Relaxed structures from a DFT study of these cases:
- HfI4 adsorbed on a full inhibitor layer of acetylacetone (enol) (bound by Hacac + NH2* → C5H7O2* + NH3; 3.4 per nm²) on amorphous Si3N4 with 4.3 NH2 and 4.3 NH per nm²
- the reaction [C5H7O2]* + HfI4 → I* + [C5H7O2]HfI3 at a full inhibitor layer of acetylacetone (enol) (bound by Hacac + NH2* → C5H7O2* + NH3; 3.4 per nm²) on amorphous Si3N4 with 4.3 NH2 and 4.3 NH per nm²
- the reaction N-H* + HfI4 → N-HfI3* + HI at a full inhibitor layer of acetylacetone (enol) (bound by Hacac + NH2* → C5H7O2* + NH3; 3.4 per nm²) on amorphous Si3N4 with 4.3 NH2 and 4.3 NH per nm²
- HfI4 adsorbed on a full inhibitor layer of acetylacetone (enol) (bound by Hacac + NH2* → C5H7O2* + NH3; 3.4 per nm²), less one molecule per cell, on amorphous Si3N4 with 4.3 NH2 and 4.3 NH per nm²
- the reaction [C5H7O2]* + HfI4 → I* + [C5H7O2]HfI3 at a full inhibitor layer of acetylacetone (enol) (bound by Hacac + NH2* → C5H7O2* + NH3; 3.4 per nm²), less one molecule per cell, on amorphous Si3N4 with 4.3 NH2 and 4.3 NH per nm²
- the reaction N-H* + HfI4 → N-HfI3* + HI at a full inhibitor layer of acetylacetone (enol) (bound by Hacac + NH2* → C5H7O2* + NH3; 3.4 per nm²), less one molecule per cell, on amorphous Si3N4 with 4.3 NH2 and 4.3 NH per nm²

They can include metastable forms and reference structures, such as a clean host or a free molecule. Learned potentials proposed many of the starting structures, and made any amorphous part.

A slab (C20H48HfI4N42O8Si31), relaxed in r2SCAN+rVV10 with the first 39 atoms held:
154
Lattice="10.7284 0 0 0.5929 10.8538 0 0 0 30" pbc="T T F"
H 2.188 4.547 6
H 5.754 2.33 6.18
H 10.494 4.261 6.169
H 3.997 7.335 6.398
H 6.981 8.052 6.418
H 3.483 2.948 6.589
H 6.258 10.457 6.727
H 5.228 4.859 6.786
Si 1.007 4.577 6.898
H 1.956 8.568 7.009
H 10.335 1.802 7.178
N 3.734 6.919 7.282
Si 5.192 1.868 7.478
N 3.711 2.662 7.536
N 8.811 6.255 7.483
H 2.967 10.382 7.474
N 5.474 0.144 7.553
H 8.732 0.884 7.606
H 11.187 8.916 7.608
N 0.959 6.191 7.706
Si 7.428 7.49 7.714
N 8.138 0.096 7.828
Si 4.791 5.75 7.882
Si 2.231 7.385 7.867
N 10.335 8.554 8.019
N 1.193 3.546 8.275
Si 10.277 6.88 8.401
N 3.258 10.443 8.433
Si 10.619 2.415 8.501
N 6.178 6.616 8.522
Si 6.697 0.455 8.707
N 6.376 2.136 8.839
Si 2.889 3.427 8.774
Si 9.291 9.658 8.783
Si 8.696 4.95 8.914
N 7.897 8.588 8.904
N 9.094 3.269 8.985
N 3.942 4.813 9.137
N 2.371 7.853 9.543
N 0.545 1.132 9.548
Si 2.266 0.798 9.613
Si 3.49 9.263 9.636
Si 7.494 3.025 9.838
N 9.794 5.968 9.784
N 7.276 4.739 9.897
N 3.065 2.276 10.009
N 4.989 8.64 10.017
Si 6.648 8.92 10.044
Si 6.429 6.201 10.216
N 7.117 10.532 10.348
N 9.66 10.512 10.312
Si 3.933 5.099 10.825
N 3.433 10.57 10.804
Si 10.542 0.255 10.887
Si 1.971 7.075 11.108
N 7.05 7.587 11.093
N 5.016 6.292 11.243
N 2.318 5.344 11.328
N 7.773 2.43 11.446
Si 10.029 5.754 11.445
Si 8.444 10.345 11.514
Si 3.669 2.453 11.622
N 4.657 3.794 11.602
Si 4.714 7.955 11.633
N 0.981 9.685 11.633
N 11.111 7.056 11.736
N 10.521 4.107 11.763
N 3.045 7.991 12.141
N 4.756 1.27 12.195
N 10.505 1.364 12.24
Si 9.43 2.769 12.267
Si 1.415 4.233 12.343
Si 4.402 10.7 12.255
Si 10.656 8.566 12.428
N 8.975 8.862 12.367
Si 6.453 1.72 12.534
H 5.105 4.062 12.468
N 8.734 6.031 12.529
Si 7.936 7.515 12.524
N 2.229 2.712 12.608
N 5.299 9.281 12.601
N 7.428 0.391 12.917
Si 2.163 9.348 12.865
Si 1.281 1.368 13.18
H 8.535 5.278 13.185
N 2.955 10.836 13.305
H 5.322 9.082 13.606
O 6.231 2.861 13.732
H 7.744 10.653 13.693
N 9.036 3.267 13.836
H 3.568 6.111 13.81
O 1.152 4.848 13.895
O 7.008 7.588 13.913
N 0.886 8.767 13.882
H 3.767 4.378 14.145
H 8.493 2.666 14.434
H 9.74 3.738 14.403
H 6.201 5.218 14.49
C 3.412 5.328 14.556
H 1.022 8.047 14.581
O 0.703 1.572 14.742
C 1.972 5.194 14.89
H 10.299 10.581 14.916
O 5.58 0.271 14.979
C 6.311 3.154 15.03
O 4.426 8.201 15.049
H 9.362 8.431 15.015
H 9.263 6.674 15.105
C 7.383 7.687 15.2
H 3.333 1.302 15.334
C 6.588 4.593 15.295
H 7.669 4.748 15.355
H 3.993 5.57 15.439
H 8.982 1.203 15.513
C 8.838 7.601 15.496
H 2.762 2.927 15.715
C 9.217 0.175 15.785
C 1.312 1.397 15.907
C 5.791 0.892 16.027
C 2.707 1.881 16.02
O 10.006 4.65 16.044
H 8.898 10.493 16.04
C 6.174 2.283 16.067
C 5.037 7.988 16.097
H 6.163 4.908 16.246
C 1.523 5.399 16.158
C 6.474 7.832 16.196
H 9.019 7.651 16.569
C 10.923 5.156 16.692
H 2.268 5.736 16.868
C 10.124 0.195 16.956
C 0.674 0.801 16.962
H 3.087 1.778 17.034
H 6.308 2.72 17.048
H 6.884 7.816 17.199
H 3.249 8.164 17.274
C 5.6 0.212 17.356
C 4.286 7.859 17.398
H 5.201 10.608 17.378
H 6.914 10.25 17.452
H 4.32 6.818 17.74
H 1.218 0.74 17.895
O 10.296 10.499 18.018
C 10.718 5.537 18.134
H 5.722 0.88 18.207
H 4.755 8.445 18.191
H 11.061 6.557 18.327
H 9.671 5.433 18.406
H 0.585 4.881 18.777
I 8.688 2.184 19.67
I 8.172 8.453 19.839
I 1.878 9.387 20.115
Hf 10.053 10.407 20.091
I 9.928 10.675 22.791

A slab (C20H48HfI4N42O8Si31), relaxed in r2SCAN+rVV10 with the first 39 atoms held:
154
Lattice="10.7284 0 0 0.5929 10.8538 0 0 0 30" pbc="T T F"
H 2.188 4.547 6
H 5.754 2.33 6.18
H 10.494 4.261 6.169
H 3.997 7.335 6.398
H 6.981 8.052 6.418
H 3.483 2.948 6.589
H 6.258 10.457 6.727
H 5.228 4.859 6.786
Si 1.007 4.577 6.898
H 1.956 8.568 7.009
H 10.335 1.802 7.178
N 3.734 6.919 7.282
Si 5.192 1.868 7.478
N 3.711 2.662 7.536
N 8.811 6.255 7.483
H 2.967 10.382 7.474
N 5.474 0.144 7.553
H 8.732 0.884 7.606
H 11.187 8.916 7.608
N 0.959 6.191 7.706
Si 7.428 7.49 7.714
N 8.138 0.096 7.828
Si 4.791 5.75 7.882
Si 2.231 7.385 7.867
N 10.335 8.554 8.019
N 1.193 3.546 8.275
Si 10.277 6.88 8.401
N 3.258 10.443 8.433
Si 10.619 2.415 8.501
N 6.178 6.616 8.522
Si 6.697 0.455 8.707
N 6.376 2.136 8.839
Si 2.889 3.427 8.774
Si 9.291 9.658 8.783
Si 8.696 4.95 8.914
N 7.897 8.588 8.904
N 9.094 3.269 8.985
N 3.942 4.813 9.137
N 2.371 7.853 9.543
N 0.546 1.131 9.546
Si 2.267 0.798 9.612
Si 3.49 9.264 9.636
Si 7.495 3.025 9.838
N 9.794 5.968 9.785
N 7.275 4.738 9.896
N 3.066 2.276 10.008
N 4.989 8.64 10.018
Si 6.648 8.92 10.044
Si 6.428 6.201 10.216
N 7.116 10.531 10.348
N 9.66 10.512 10.312
Si 3.931 5.101 10.825
N 3.434 10.571 10.804
Si 10.544 0.252 10.884
Si 1.968 7.077 11.11
N 7.052 7.586 11.092
N 5.016 6.293 11.243
N 2.316 5.345 11.327
N 7.775 2.431 11.446
Si 10.028 5.755 11.447
Si 8.443 10.346 11.513
Si 3.67 2.455 11.621
N 4.657 3.796 11.601
Si 4.711 7.956 11.634
N 0.981 9.683 11.631
N 11.109 7.057 11.741
N 10.519 4.11 11.771
N 3.043 7.992 12.143
N 4.758 1.272 12.195
N 10.508 1.362 12.236
Si 9.433 2.766 12.27
Si 1.416 4.236 12.345
Si 4.403 10.701 12.255
Si 10.655 8.57 12.433
N 8.973 8.863 12.366
Si 6.455 1.724 12.535
H 5.102 4.065 12.468
N 8.731 6.031 12.531
Si 7.934 7.517 12.524
N 2.229 2.714 12.604
N 5.298 9.281 12.601
N 7.428 0.392 12.917
Si 2.161 9.35 12.868
Si 1.282 1.37 13.176
H 8.531 5.286 13.193
N 2.956 10.838 13.304
H 5.315 9.08 13.607
O 6.235 2.865 13.73
H 7.739 10.652 13.689
H 3.599 6.065 13.807
N 9.045 3.225 13.851
O 1.162 4.854 13.895
O 7.007 7.59 13.913
N 0.882 8.777 13.887
H 3.771 4.333 14.172
H 8.577 2.56 14.447
H 9.738 3.724 14.408
H 6.218 5.227 14.48
C 3.427 5.296 14.564
H 1.017 8.062 14.591
O 0.71 1.58 14.739
H 9.551 0.178 14.843
C 1.984 5.185 14.892
O 5.577 0.286 14.978
C 6.317 3.165 15.025
O 4.424 8.188 15.043
H 9.361 8.459 15.008
H 9.271 6.702 15.104
C 7.384 7.703 15.199
H 3.34 1.411 15.26
C 6.607 4.602 15.284
H 7.691 4.744 15.334
H 4.006 5.544 15.448
C 8.841 7.628 15.492
C 9.134 0.255 15.843
C 1.325 1.337 15.888
H 2.7 2.936 15.885
C 5.78 0.909 16.026
H 8.717 1.263 15.967
C 2.705 1.853 16.033
O 10.008 4.673 16.032
H 8.918 10.398 15.999
C 6.163 2.301 16.066
C 5.037 7.987 16.094
H 6.192 4.924 16.237
C 1.534 5.392 16.159
C 6.475 7.851 16.195
H 9.022 7.682 16.565
C 10.928 5.164 16.686
C 10.136 0.109 16.924
C 0.705 0.668 16.911
H 2.28 5.717 16.873
H 3.116 1.629 17.014
H 6.291 2.741 17.046
H 6.886 7.85 17.197
H 3.247 8.155 17.269
H 5.247 10.522 17.337
C 5.59 0.229 17.356
C 4.285 7.851 17.393
H 6.985 10.354 17.505
H 4.319 6.808 17.728
H 1.274 0.536 17.822
O 10.342 10.354 17.97
C 10.723 5.544 18.128
H 5.602 0.918 18.199
H 4.752 8.432 18.192
H 11.046 6.573 18.313
H 9.679 5.424 18.405
H 0.606 4.904 18.771
I 8.766 2.134 19.518
I 8.191 8.4 19.824
Hf 10.075 10.358 20.046
I 1.904 9.37 20.191
I 9.848 10.718 22.729

A slab (C20H48N42O8Si31), relaxed in r2SCAN+rVV10 with the first 39 atoms held:
149
Lattice="10.7284 0 0 0.5929 10.8538 0 0 0 27.5" pbc="T T F"
H 2.188 4.547 6
H 5.754 2.33 6.18
H 10.494 4.261 6.169
H 3.997 7.335 6.398
H 6.981 8.052 6.417
H 3.483 2.948 6.589
H 6.258 10.457 6.727
H 5.228 4.859 6.786
Si 1.007 4.577 6.898
H 1.956 8.568 7.009
H 10.335 1.802 7.178
N 3.734 6.919 7.282
Si 5.192 1.868 7.478
N 3.711 2.662 7.536
N 8.811 6.255 7.483
H 2.967 10.382 7.474
N 5.474 0.144 7.553
H 8.732 0.884 7.605
H 11.187 8.916 7.608
N 0.959 6.191 7.706
Si 7.428 7.49 7.714
N 8.138 0.096 7.828
Si 4.791 5.75 7.882
Si 2.231 7.385 7.867
N 10.335 8.554 8.019
N 1.193 3.546 8.275
Si 10.277 6.88 8.401
N 3.258 10.443 8.433
Si 10.619 2.415 8.501
N 6.178 6.616 8.522
Si 6.697 0.455 8.707
N 6.376 2.136 8.839
Si 2.889 3.427 8.774
Si 9.291 9.658 8.783
Si 8.696 4.95 8.914
N 7.897 8.588 8.904
N 9.094 3.269 8.985
N 3.942 4.813 9.137
N 2.371 7.853 9.543
N 0.545 1.133 9.55
Si 2.266 0.798 9.612
Si 3.489 9.265 9.636
Si 7.496 3.026 9.837
N 9.793 5.968 9.787
N 7.275 4.739 9.896
N 3.071 2.273 10.004
N 4.988 8.639 10.016
Si 6.646 8.92 10.043
Si 6.427 6.2 10.215
N 7.115 10.532 10.348
N 9.662 10.513 10.313
Si 3.93 5.1 10.824
N 3.432 10.571 10.802
Si 10.547 0.252 10.891
Si 1.964 7.078 11.111
N 7.053 7.585 11.088
N 5.015 6.292 11.245
N 2.313 5.344 11.323
N 7.776 2.434 11.447
Si 10.023 5.755 11.451
Si 8.444 10.346 11.513
Si 3.667 2.453 11.618
N 4.658 3.795 11.598
Si 4.706 7.956 11.632
N 0.983 9.677 11.628
N 11.105 7.056 11.745
N 10.51 4.109 11.78
N 3.041 7.991 12.144
N 4.758 1.271 12.195
N 10.511 1.357 12.248
Si 9.436 2.758 12.282
Si 1.415 4.229 12.338
Si 4.399 10.702 12.254
Si 10.654 8.571 12.436
N 8.97 8.864 12.37
Si 6.456 1.723 12.525
H 5.087 4.065 12.472
N 8.724 6.032 12.536
Si 7.93 7.519 12.522
N 2.229 2.712 12.593
N 5.3 9.282 12.595
N 7.429 0.394 12.917
Si 2.16 9.353 12.872
Si 1.284 1.372 13.204
H 8.534 5.295 13.21
N 2.961 10.835 13.303
H 5.319 9.084 13.599
O 6.22 2.854 13.732
H 7.752 10.659 13.697
H 3.629 6.038 13.773
N 9.05 3.19 13.877
O 1.162 4.855 13.889
O 6.986 7.593 13.908
N 0.877 8.786 13.885
H 3.753 4.311 14.188
H 9.749 3.697 14.418
H 6.235 5.217 14.43
H 8.652 2.475 14.471
C 3.432 5.293 14.548
H 0.993 8.114 14.634
O 0.783 1.62 14.766
H 9.506 0.104 14.875
C 1.983 5.229 14.864
O 5.639 0.269 15.043
C 6.363 3.166 15.012
O 4.398 8.173 15.027
H 9.297 8.538 14.998
H 9.269 6.777 15.07
H 3.455 1.725 15.163
C 7.356 7.714 15.19
C 6.616 4.614 15.254
H 7.694 4.78 15.334
H 4.008 5.553 15.43
C 8.812 7.683 15.477
C 1.497 1.251 15.858
C 9.334 0.175 15.952
C 2.805 1.938 16.017
C 5.929 0.908 16.058
C 6.287 2.304 16.064
H 2.639 3.019 16.055
O 10.008 4.766 16.054
C 1.527 5.526 16.113
C 5.008 8.018 16.085
H 9.211 1.235 16.187
H 6.164 4.943 16.188
C 6.442 7.849 16.189
H 9.027 10.477 16.218
H 9.018 7.746 16.542
C 10.92 5.348 16.643
C 1.038 0.335 16.736
C 11.094 10.462 16.715
H 2.268 5.907 16.803
H 3.308 1.626 16.93
H 6.453 2.76 17.032
H 6.855 7.849 17.19
H 3.218 8.318 17.236
C 5.855 0.235 17.41
C 4.244 7.984 17.39
O 10.97 9.433 17.376
H 7.024 10.164 17.382
H 1.7 0.06 17.549
H 5.409 10.808 17.599
H 4.237 6.958 17.775
C 10.697 5.919 18.023
H 10.897 6.995 18.019
H 6.211 0.865 18.224
H 4.731 8.592 18.155
H 9.674 5.728 18.343
H 0.664 5.467 18.735

A slab (C20H48N42O8Si31), relaxed in r2SCAN+rVV10 with the first 39 atoms held:
149
Lattice="10.7284 0 0 0.5929 10.8538 0 0 0 27.5" pbc="T T F"
H 2.188 4.547 6
H 5.754 2.33 6.18
H 10.494 4.261 6.169
H 3.997 7.335 6.398
H 6.981 8.052 6.417
H 3.483 2.948 6.589
H 6.258 10.457 6.727
H 5.228 4.859 6.786
Si 1.007 4.577 6.898
H 1.956 8.568 7.009
H 10.335 1.802 7.178
N 3.734 6.919 7.282
Si 5.192 1.868 7.478
N 3.711 2.662 7.536
N 8.811 6.255 7.483
H 2.967 10.382 7.474
N 5.474 0.144 7.553
H 8.732 0.884 7.605
H 11.187 8.916 7.608
N 0.959 6.191 7.706
Si 7.428 7.49 7.714
N 8.138 0.096 7.828
Si 4.791 5.75 7.882
Si 2.231 7.385 7.867
N 10.335 8.554 8.019
N 1.193 3.546 8.275
Si 10.277 6.88 8.401
N 3.258 10.443 8.433
Si 10.619 2.415 8.501
N 6.178 6.616 8.522
Si 6.697 0.455 8.707
N 6.376 2.136 8.839
Si 2.889 3.427 8.774
Si 9.291 9.658 8.783
Si 8.696 4.95 8.914
N 7.897 8.588 8.904
N 9.094 3.269 8.985
N 3.942 4.813 9.137
N 2.371 7.853 9.543
Si 2.266 0.798 9.611
N 0.545 1.133 9.55
Si 3.489 9.264 9.635
Si 7.496 3.025 9.838
N 9.793 5.968 9.787
N 7.276 4.738 9.897
N 3.07 2.273 10.004
N 4.988 8.638 10.016
Si 6.647 8.919 10.044
Si 6.427 6.2 10.216
N 7.115 10.531 10.348
N 9.66 10.514 10.314
Si 3.93 5.101 10.824
N 3.432 10.57 10.801
Si 10.546 0.252 10.89
Si 1.963 7.078 11.11
N 7.055 7.584 11.088
N 5.016 6.293 11.245
N 2.312 5.344 11.323
N 7.776 2.434 11.447
Si 10.022 5.755 11.451
Si 8.442 10.347 11.513
Si 3.667 2.453 11.618
N 4.657 3.795 11.598
Si 4.704 7.956 11.632
N 0.982 9.677 11.627
N 11.105 7.056 11.744
N 10.509 4.109 11.779
N 3.039 7.991 12.142
N 4.758 1.272 12.198
N 10.511 1.356 12.247
Si 9.436 2.757 12.281
Si 1.414 4.228 12.336
Si 4.399 10.703 12.252
Si 10.653 8.571 12.435
N 8.97 8.864 12.37
Si 6.456 1.726 12.528
H 5.088 4.064 12.472
N 8.724 6.033 12.538
Si 7.929 7.52 12.522
N 2.228 2.712 12.591
N 5.298 9.282 12.595
N 7.427 0.395 12.916
Si 2.159 9.352 12.87
Si 1.284 1.372 13.202
H 8.536 5.297 13.213
N 2.961 10.834 13.303
H 5.315 9.081 13.597
O 6.218 2.856 13.733
H 7.754 10.661 13.698
H 3.644 5.99 13.783
N 9.051 3.186 13.876
O 1.161 4.855 13.887
O 6.982 7.595 13.906
N 0.877 8.786 13.884
H 3.745 4.263 14.205
H 9.745 3.699 14.417
H 6.237 5.228 14.413
H 8.656 2.47 14.469
C 3.434 5.251 14.56
H 0.996 8.108 14.627
O 0.786 1.621 14.765
H 9.524 0.129 14.857
C 1.983 5.206 14.869
C 6.373 3.182 15.009
O 4.379 8.133 15.002
H 9.287 8.55 14.988
O 5.652 0.284 15.066
H 9.252 6.792 15.093
H 3.448 1.707 15.152
C 6.63 4.631 15.236
C 7.343 7.731 15.189
H 7.709 4.798 15.301
H 4.01 5.506 15.443
C 8.797 7.706 15.482
C 9.321 0.176 15.929
C 1.492 1.239 15.858
C 2.811 1.903 16.02
O 9.993 4.785 16.037
C 5.926 0.936 16.075
C 6.295 2.33 16.068
H 2.665 2.984 16.095
C 1.524 5.503 16.117
C 4.984 7.997 16.065
H 9.175 1.229 16.182
H 6.19 4.968 16.173
C 6.421 7.87 16.181
H 9.016 10.46 16.158
H 8.999 7.787 16.546
C 10.91 5.35 16.635
C 1.018 0.331 16.737
C 11.069 10.469 16.716
H 2.267 5.864 16.815
H 3.319 1.55 16.915
H 6.458 2.792 17.034
H 6.827 7.894 17.185
H 3.18 8.268 17.2
C 5.851 0.299 17.445
C 4.205 7.937 17.361
O 10.932 9.454 17.396
H 5.865 10.237 17.391
H 1.674 0.054 17.554
H 4.196 6.902 17.723
H 6.861 0.055 17.788
C 10.681 5.927 18.011
H 10.865 7.006 17.998
H 4.675 8.528 18.149
H 5.419 0.982 18.179
H 9.66 5.728 18.331
H 0.654 5.493 18.728

A slab (C20H48HfI4N42O8Si31), relaxed in r2SCAN+rVV10 with the first 39 atoms held:
154
Lattice="10.7284 0 0 0.5929 10.8538 0 0 0 30" pbc="T T F"
H 2.188 4.547 6
H 5.754 2.33 6.18
H 10.494 4.261 6.169
H 3.997 7.335 6.398
H 6.981 8.052 6.417
H 3.483 2.948 6.589
H 6.258 10.457 6.727
H 5.228 4.859 6.786
Si 1.007 4.577 6.898
H 1.956 8.568 7.009
H 10.335 1.802 7.178
N 3.734 6.919 7.282
Si 5.192 1.868 7.478
N 3.711 2.662 7.536
N 8.811 6.255 7.483
H 2.967 10.382 7.474
N 5.474 0.144 7.553
H 8.732 0.884 7.606
H 11.187 8.916 7.608
N 0.959 6.191 7.706
Si 7.428 7.49 7.714
N 8.138 0.096 7.828
Si 4.791 5.75 7.882
Si 2.231 7.385 7.867
N 10.335 8.554 8.019
N 1.193 3.546 8.275
Si 10.277 6.88 8.401
N 3.258 10.443 8.433
Si 10.619 2.415 8.501
N 6.178 6.616 8.522
Si 6.697 0.455 8.707
N 6.376 2.136 8.839
Si 2.889 3.427 8.774
Si 9.291 9.658 8.783
Si 8.696 4.95 8.914
N 7.897 8.588 8.904
N 9.094 3.269 8.985
N 3.942 4.813 9.137
N 2.371 7.853 9.543
Si 2.267 0.797 9.616
N 0.547 1.144 9.562
Si 3.49 9.265 9.636
Si 7.499 3.022 9.843
N 9.798 5.964 9.787
N 7.276 4.737 9.898
N 3.069 2.276 10.005
N 4.988 8.637 10.015
Si 6.646 8.918 10.043
Si 6.425 6.198 10.216
N 7.116 10.529 10.346
N 9.662 10.526 10.309
Si 3.929 5.098 10.821
N 3.444 10.571 10.801
Si 10.542 0.265 10.898
Si 1.963 7.081 11.106
N 7.042 7.583 11.092
N 5.01 6.291 11.243
N 2.308 5.342 11.325
N 7.785 2.427 11.453
Si 10.022 5.758 11.451
Si 8.446 10.341 11.506
Si 3.678 2.451 11.612
N 4.658 3.797 11.594
Si 4.709 7.955 11.63
N 0.986 9.681 11.604
N 11.109 7.055 11.749
N 10.509 4.108 11.792
N 3.039 7.99 12.14
N 4.764 1.269 12.177
N 10.51 1.365 12.276
Si 9.418 2.761 12.294
Si 1.412 4.22 12.322
N 8.972 8.854 12.341
Si 4.41 10.699 12.258
H 5.13 4.061 12.446
Si 10.653 8.581 12.421
Si 6.455 1.7 12.542
N 8.721 6.029 12.528
Si 7.929 7.516 12.521
N 2.231 2.716 12.592
N 5.294 9.271 12.605
N 7.442 0.377 12.912
Si 2.158 9.359 12.853
Si 1.303 1.371 13.223
H 8.519 5.28 13.189
N 2.966 10.829 13.294
H 3.697 5.949 13.456
H 5.328 9.086 13.612
O 6.342 2.879 13.691
H 7.793 10.645 13.702
N 9.043 3.278 13.886
O 1.163 4.885 13.914
O 7.014 7.599 13.918
N 0.87 8.813 13.866
H 3.684 4.325 14.189
H 9.843 3.64 14.393
H 6.115 5.287 14.36
C 3.46 5.382 14.358
H 8.551 2.637 14.494
H 0.976 8.126 14.6
C 2.028 5.487 14.688
O 5.41 0.366 14.777
C 6 3.237 14.933
H 9.357 6.859 14.978
H 9.37 8.626 15.023
C 6.38 4.647 15.203
H 4.064 5.765 15.168
C 7.429 7.768 15.188
O 4.445 8.162 15.17
H 7.467 4.704 15.317
C 8.893 7.735 15.444
I 0.881 1.702 15.633
C 5.069 1.053 15.745
C 1.675 6.259 15.786
C 5.397 2.456 15.864
H 2.442 6.994 16.02
H 5.932 5.02 16.119
C 6.566 7.942 16.221
C 5.127 8.028 16.193
H 9.076 7.736 16.513
H 4.172 10.593 16.477
H 7.452 0.272 16.741
H 5.158 2.944 16.8
C 0.713 6.141 16.79
C 4.329 0.417 16.886
H 8.951 1.233 16.912
O 10.746 5.08 16.982
H 7.037 8.012 17.193
C 8.166 0.695 17.445
H 0.934 8.192 17.424
H 3.862 1.147 17.545
C 4.448 7.904 17.538
H 3.501 8.444 17.536
H 5.637 10.675 17.464
H 4.238 6.844 17.729
C 0.641 7.22 17.823
H 7.667 1.431 18.083
H 10.365 7.297 18.244
O 8.825 9.31 18.222
C 9.327 10.434 18.278
H 5.079 8.254 18.354
I 7.845 4.65 18.547
I 2.655 3.911 18.602
H 1.33 6.963 18.638
Hf 10.542 4.024 18.782
O 10.322 2.106 18.88
C 10.455 10.648 19.169
C 10.565 0.919 19.45
H 10.743 9.76 19.719
H 1.877 1.238 19.951
C 0.95 0.926 20.439
H 1.679 10.801 20.893
H 0.748 1.665 21.22
I 10.688 5.011 21.307

A molecule (C5H7HfI3O2), relaxed in r2SCAN+rVV10:
18
C5H7HfI3O2
C -1.513 -0.052 -1.72
C -0.901 -1.41 -1.482
O -1.227 -2.364 -2.169
C 0.095 -1.616 -0.423
C 0.62 -0.742 0.457
C 1.634 -1.097 1.487
O 0.27 0.561 0.489
H -2.026 0.304 -0.824
H -2.222 -0.129 -2.541
H -0.743 0.681 -1.968
H 0.449 -2.637 -0.358
H 1.25 -0.868 2.485
H 1.895 -2.151 1.437
H 2.536 -0.495 1.348
Hf 0.034 2.402 0.821
I -2.524 2.815 1.504
I 1.659 3.045 2.848
I 0.715 3.754 -1.389

A molecule (C5H7HfI3O2), relaxed in r2SCAN+rVV10:
18
C5H7HfI3O2
C -1.121 -1.472 -2.069
C -0.575 -0.608 -0.987
O -1.056 0.593 -0.952
C 0.377 -1.063 -0.089
C 0.891 -0.249 0.929
C 1.912 -0.751 1.89
O 0.513 0.959 1.088
H -0.695 -2.471 -2.054
H -0.926 -1 -3.034
H -2.206 -1.53 -1.965
H 0.734 -2.078 -0.178
H 2.192 -1.783 1.697
H 2.794 -0.11 1.836
H 1.518 -0.657 2.904
Hf -0.826 2.272 0.164
I 1.264 3.938 -0.294
I -2.697 3.495 -1.433
I -2.092 2.514 2.549

A slab (C15H43HfI4N43O6Si31), relaxed in r2SCAN+rVV10 with the first 39 atoms held:
143
Lattice="10.7284 0 0 0.5929 10.8538 0 0 0 30" pbc="T T F"
H 2.188 4.547 6
H 5.754 2.33 6.18
H 10.494 4.261 6.169
H 3.997 7.335 6.398
H 6.981 8.052 6.417
H 3.483 2.948 6.589
H 6.258 10.457 6.727
H 5.228 4.859 6.786
Si 1.007 4.577 6.898
H 1.956 8.568 7.009
H 10.335 1.802 7.178
N 3.734 6.919 7.282
Si 5.192 1.868 7.478
N 3.711 2.662 7.536
N 8.811 6.255 7.483
H 2.967 10.382 7.474
N 5.474 0.144 7.553
H 8.732 0.884 7.606
H 11.187 8.916 7.608
N 0.959 6.191 7.706
Si 7.428 7.49 7.714
N 8.138 0.096 7.828
Si 4.791 5.75 7.882
Si 2.231 7.385 7.867
N 10.335 8.554 8.019
N 1.193 3.546 8.275
Si 10.277 6.88 8.401
N 3.258 10.443 8.433
Si 10.619 2.415 8.501
N 6.178 6.616 8.522
Si 6.697 0.455 8.707
N 6.376 2.136 8.839
Si 2.889 3.427 8.774
Si 9.291 9.658 8.783
Si 8.696 4.95 8.914
N 7.897 8.588 8.904
N 9.094 3.269 8.985
N 3.942 4.813 9.137
N 2.371 7.853 9.543
N 0.549 1.137 9.546
Si 2.267 0.796 9.613
Si 3.49 9.26 9.631
Si 7.499 3.024 9.844
N 9.782 5.976 9.792
N 7.275 4.738 9.894
N 3.065 2.271 10.01
N 4.985 8.626 10.003
Si 6.642 8.922 10.038
Si 6.427 6.197 10.218
N 7.106 10.534 10.335
N 9.651 10.544 10.297
Si 3.936 5.089 10.829
N 3.43 10.561 10.804
Si 10.535 0.264 10.876
Si 1.971 7.074 11.105
N 7.035 7.591 11.103
N 5.016 6.285 11.249
N 2.316 5.345 11.313
N 7.794 2.447 11.456
Si 10.018 5.767 11.452
Si 8.436 10.362 11.497
Si 3.667 2.449 11.628
N 4.647 3.788 11.605
Si 4.723 7.948 11.625
N 0.979 9.685 11.597
N 0.388 7.056 11.742
N 10.504 4.124 11.798
N 3.048 7.996 12.14
N 4.74 1.264 12.234
N 10.502 1.362 12.24
Si 9.429 2.77 12.291
Si 1.418 4.245 12.336
N 8.985 8.876 12.303
Si 4.386 10.706 12.255
Si 10.65 8.579 12.407
H 5.135 3.977 12.479
N 8.706 6.038 12.539
Si 7.954 7.545 12.518
Si 6.463 1.754 12.556
N 2.219 2.721 12.607
N 5.264 9.281 12.593
Si 2.145 9.36 12.838
N 7.39 0.37 12.899
Si 1.276 1.376 13.172
N 2.938 10.839 13.307
H 8.876 5.6 13.44
H 5.801 9.29 13.454
H 7.758 10.635 13.697
N 6.197 2.864 13.829
N 9.064 3.138 13.921
O 1.19 4.912 13.858
H 3.602 6.199 13.868
N 0.867 8.796 13.862
O 7.183 7.855 13.953
H 6.335 5.36 14.087
H 7.049 3.277 14.198
H 3.803 4.501 14.298
H 9.645 3.827 14.388
H 8.895 2.359 14.543
H 5.617 2.51 14.581
C 3.396 5.455 14.646
H 0.963 8.084 14.575
O 0.691 1.606 14.725
C 1.929 5.367 14.86
H 9.652 0.162 15.047
C 6.647 5.793 15.04
C 6.574 7.266 14.984
H 7.68 5.482 15.228
O 6.29 10.229 15.156
O 9.795 5.54 15.444
H 3.256 1.27 15.502
H 2.827 2.973 15.559
H 3.902 5.753 15.559
H 8.146 0.815 15.792
H 6.03 5.392 15.838
C 1.222 1.642 15.93
C 5.941 8.008 15.932
C 9.09 0.284 15.966
C 2.655 2.009 16.043
C 1.347 5.737 16.036
C 5.817 9.449 15.994
C 10.651 5.726 16.313
H 9.38 10.155 16.348
H 5.498 7.45 16.748
H 2.011 6.039 16.836
H 3.945 9.92 16.869
C 0.439 1.408 17.036
C 9.827 0.953 17.067
H 2.986 2.056 17.078
C 5.006 9.985 17.141
H 4.661 0.174 17.322
I 6.65 2.955 17.578
C 10.241 5.949 17.743
H 9.167 6.104 17.806
H 0.876 1.624 18.003
H 5.148 9.408 18.055
O 9.208 1.06 18.173
H 10.77 6.795 18.186
H 10.505 5.065 18.334
I 8.322 9.184 19.186
Hf 7.566 1.07 19.427
I 5.076 0.965 20.59
I 8.951 2.122 21.472
